Relaxed structures from a DFT study of P on Al's site in AlN (P63mc)

They can include metastable forms, forms that only their symmetry keeps from distorting, and reference structures, such as a clean host or a free molecule. Many lattices were held, and may come from another functional. Learned potentials proposed many of the starting structures, and made any amorphous part.

A supercell with the defect (79 Al, 80 N and 1 P atoms, charge -3, net moment 1 μB), relaxed in HSE06:
160
Lattice="-12.4285 0 0 6.2142 -5.3817 9.9579 -1.5536 13.4542 0" pbc="T T T"
Al -9.352 1.767 0.037
Al -3.083 1.779 0.042
Al -10.875 4.48 0.01
Al -1.551 4.493 0.022
Al -12.432 7.196 0.025
Al -9.323 7.177 0.003
Al -6.213 7.183 0.005
Al -3.097 7.211 0.042
Al -7.765 9.871 0.006
Al -12.421 12.545 0.004
Al -9.341 12.537 0.026
Al -6.201 12.539 0.026
N -1.825 -0.735 1.671
N -1.509 9.503 1.733
N -10.64 -0.806 1.781
N -7.727 -0.926 1.915
N -4.671 -0.92 1.921
N -9.334 1.801 1.929
N -6.218 1.78 1.884
N -3.104 1.818 1.935
N -0.006 1.81 1.89
N -10.866 4.47 1.909
N -7.764 4.481 1.877
N -4.675 4.479 1.882
N -1.551 4.495 1.916
N 0.049 7.115 1.916
N -9.312 7.168 1.904
N -6.22 7.177 1.903
N -3.136 7.155 1.93
N -10.854 9.846 1.899
N -7.758 9.854 1.908
N -4.659 9.86 1.885
Al -10.927 0.819 2.511
Al -7.784 0.877 2.469
Al -4.652 0.887 2.481
Al -9.313 3.574 2.475
Al -6.217 3.571 2.457
Al -3.115 3.599 2.483
Al -0.001 3.581 2.489
Al -10.854 6.254 2.493
Al -7.762 6.268 2.468
Al -4.668 6.269 2.475
Al -1.553 6.303 2.485
Al 0 8.947 2.474
Al -9.317 8.965 2.489
Al -6.195 8.97 2.485
Al -3.053 9.025 2.495
Al -4.637 11.64 2.519
Al -10.881 11.658 2.484
Al -7.756 11.652 2.504
Al -1.519 0.882 2.553
P -0.58 -1.4 2.806
N -9.316 -1.792 4.4
N -6.222 -1.793 4.403
N -3.156 -1.785 4.434
N -7.774 0.891 4.383
N -4.676 0.905 4.396
N 1.549 0.903 4.426
N -9.316 3.592 4.38
N -6.221 3.585 4.369
N -3.122 3.614 4.388
N -0.002 3.589 4.392
N -7.766 6.28 4.373
N -4.673 6.279 4.381
N -1.553 6.28 4.392
N 1.564 6.271 4.393
N -9.321 8.971 4.393
N -6.208 8.974 4.386
N -3.105 8.968 4.411
N 0.005 8.957 4.391
N -1.599 0.974 4.47
Al -7.773 -0.9 4.983
Al -4.676 -0.887 5.001
Al -1.53 -0.887 4.984
Al -9.325 1.793 4.968
Al -6.228 1.79 4.965
Al -3.139 1.825 5.003
Al -0.009 1.79 5.005
Al -7.767 4.485 4.958
Al -4.672 4.492 4.959
Al -1.558 4.486 4.973
Al 1.554 4.474 4.962
Al -9.317 7.176 4.967
Al -6.214 7.182 4.962
Al -3.113 7.178 4.968
Al 0.003 7.175 4.969
Al -7.761 9.872 4.969
Al -4.646 9.881 4.991
Al 1.535 9.875 4.977
Al 1.592 -0.878 5.075
Al -1.546 9.825 5.062
N 0.065 -1.83 5.167
N -7.762 4.487 6.85
N -4.665 4.481 6.848
N 1.552 4.471 6.85
N -6.21 -3.581 6.859
N -3.106 -3.594 6.891
N 3.098 -3.585 6.878
N -7.751 -0.896 6.89
N -4.68 -0.89 6.902
N -1.637 -0.848 6.945
N -6.222 1.788 6.864
N -3.136 1.821 6.906
N 0.004 1.8 6.909
N 3.124 1.812 6.87
N -1.556 4.484 6.878
N -9.32 7.174 6.863
N -6.215 7.177 6.856
N -3.12 7.151 6.87
N 0.005 7.155 6.865
N -0.002 -3.726 6.989
N 1.667 -0.829 6.994
Al 0.013 -1.804 7.204
Al -6.209 3.582 7.443
Al 3.111 3.594 7.448
Al 1.547 6.26 7.43
Al 3.107 8.983 7.434
Al -6.214 -1.794 7.479
Al -3.12 -1.792 7.489
Al 3.136 -1.795 7.514
Al -7.772 0.901 7.477
Al -4.672 0.902 7.484
Al -1.573 0.911 7.481
Al 1.579 0.93 7.512
Al -3.117 3.603 7.476
Al -0.001 3.592 7.472
Al -7.759 6.275 7.454
Al -4.667 6.266 7.45
Al -1.556 6.283 7.469
Al -3.126 8.934 7.51
Al 0.016 8.936 7.51
Al -6.217 8.971 7.46
N -4.68 -4.481 9.335
N 4.665 -4.46 9.304
N 0.004 -1.804 9.307
N -6.178 3.577 9.308
N 3.089 3.591 9.318
N -7.769 6.27 9.332
N -4.651 6.253 9.324
N 1.529 6.257 9.3
N -1.582 -4.508 9.406
N 1.582 -4.506 9.406
N -6.217 -1.79 9.378
N -3.123 -1.813 9.391
N 3.129 -1.807 9.407
N -4.664 0.896 9.38
N -1.555 0.91 9.386
N 1.563 0.924 9.404
N 4.66 0.907 9.381
N -3.101 3.592 9.374
N -0.003 3.595 9.37
N -1.555 6.28 9.37
Al 3.087 7.18 9.837
Al -0.001 -3.584 9.916
Al -1.536 -0.918 9.905
Al 1.539 -0.906 9.912
Al 1.566 4.489 9.947
Al 4.675 4.459 9.949
Al -6.22 -3.598 9.956
Al -4.668 4.484 9.956
